Relaxed surfaces of BeSb2Ba2 (Ibam)

Miller indices refer to the conventional cell with roughly a = 14.0 Å, b = 7.1 Å, c = 6.9 Å. A slab's termination, or an adsorbate's site, needn't be the most stable one. Unless it was free, the lattice is the bulk crystal's, which may come from another functional.

A (100) slab (8 Ba, 4 Be and 8 Sb atoms), relaxed in r2SCAN+rVV10:
20
Lattice="6.7751 0 0 0 7.118 0 0 0 26.6392" pbc="T T F"
Ba 3.388 1.514 7.931
Ba 0 5.604 7.931
Sb 0 2.152 8.376
Sb 3.388 4.966 8.376
Be 1.694 3.559 9.828
Be 5.081 3.559 9.828
Sb 3.388 2.194 11.274
Sb 0 4.924 11.274
Ba 0 1.422 11.744
Ba 3.388 5.696 11.744
Ba 3.388 2.137 14.895
Ba 0 4.981 14.895
Sb 0 1.365 15.365
Sb 3.388 5.753 15.365
Be 1.694 0 16.811
Be 5.081 0 16.811
Sb 3.388 1.407 18.263
Sb 0 5.711 18.263
Ba 0 2.045 18.708
Ba 3.388 5.073 18.708

A (110) slab (8 Ba, 4 Be and 8 Sb atoms), relaxed in r2SCAN+rVV10:
20
Lattice="6.7751 0 0 3.3875 7.8509 0 0 0 27.6803" pbc="T T F"
Ba 6.775 0.633 8.085
Sb 3.388 0.616 8.803
Ba 6.775 5.203 9.724
Sb 3.388 5.945 10.165
Be 5.119 7.836 10.711
Be 8.431 7.836 10.711
Sb 6.775 1.931 11.212
Ba 3.388 2.692 11.594
Sb 6.775 7.183 12.597
Ba 3.388 7.112 13.453
Ba 6.775 3.966 14.227
Sb 3.388 3.895 15.083
Ba 3.388 0.534 16.086
Sb 6.775 1.296 16.468
Be 1.732 3.242 16.97
Be 5.043 3.242 16.97
Sb 6.775 5.132 17.515
Ba 3.388 5.875 17.957
Sb 3.388 2.611 18.878
Ba 6.775 2.594 19.595

A (310) slab (12 Ba, 6 Be and 12 Sb atoms), relaxed in r2SCAN+rVV10:
30
Lattice="6.7751 0 0 3.3875 12.7659 0 0 0 29.15" pbc="T T F"
Ba 3.388 6.399 8.059
Sb 6.775 6.564 8.748
Ba 6.775 9.643 10.244
Sb 3.388 8.882 10.282
Be 5.096 6.905 10.721
Be 8.454 6.905 10.721
Ba 6.775 4.122 11.097
Sb 3.388 4.979 11.092
Ba 3.388 11.976 11.945
Sb 6.775 12.319 12.632
Sb 6.775 7.223 12.69
Ba 3.388 7.558 13.485
Ba 3.388 2.816 13.94
Sb 6.775 1.939 14.026
Be 1.76 0 14.575
Be 5.015 0 14.575
Sb 3.388 10.827 15.124
Ba 6.775 9.95 15.21
Ba 6.775 5.208 15.665
Sb 3.388 0.447 16.518
Sb 3.388 5.543 16.46
Ba 6.775 0.79 17.205
Sb 6.775 7.787 18.058
Ba 3.388 8.644 18.053
Be 1.709 5.861 18.429
Be 5.066 5.861 18.429
Ba 3.388 3.123 18.906
Sb 6.775 3.884 18.868
Sb 3.388 6.202 20.402
Ba 6.775 6.367 21.091

A (210) slab (20 Ba, 10 Be and 20 Sb atoms), relaxed in r2SCAN+rVV10:
50
Lattice="6.7751 0 0 0 19.9636 0 0 0 31.5039" pbc="T T F"
Ba 3.388 7.536 8.138
Sb 0 7.572 8.841
Ba 0 19.792 10.571
Ba 0 4.72 10.674
Sb 3.388 5.558 10.837
Be 1.68 7.517 10.846
Be 5.095 7.517 10.846
Sb 3.388 9.544 10.799
Ba 0 10.293 10.908
Sb 3.388 0.026 11.264
Sb 0 7.439 12.842
Ba 3.388 12.266 13.011
Sb 0 2.042 13.128
Ba 3.388 2.892 13.234
Ba 3.388 17.184 13.17
Be 1.732 0.039 13.27
Be 5.043 0.039 13.27
Sb 0 18.029 13.346
Ba 3.388 7.612 13.681
Sb 0 12.482 13.754
Sb 3.388 0.013 15.266
Ba 0 4.876 15.399
Sb 3.388 14.519 15.608
Ba 0 15.392 15.718
Ba 0 9.648 15.786
Be 1.632 12.52 15.752
Be 5.144 12.52 15.752
Sb 3.388 10.52 15.896
Ba 0 0.2 16.105
Sb 3.388 5.063 16.238
Sb 0 12.557 17.75
Ba 3.388 17.427 17.823
Be 1.732 5.037 18.234
Be 5.043 5.037 18.234
Sb 0 7.01 18.158
Ba 3.388 2.183 18.27
Ba 3.388 7.855 18.334
Sb 0 3.033 18.376
Ba 3.388 12.774 18.493
Sb 0 17.601 18.662
Sb 3.388 5.05 20.24
Ba 0 14.746 20.595
Sb 3.388 15.496 20.705
Be 1.68 17.523 20.658
Be 5.095 17.523 20.658
Sb 3.388 19.481 20.667
Ba 0 0.355 20.83
Ba 0 5.247 20.933
Sb 0 17.467 22.663
Ba 3.388 17.503 23.366
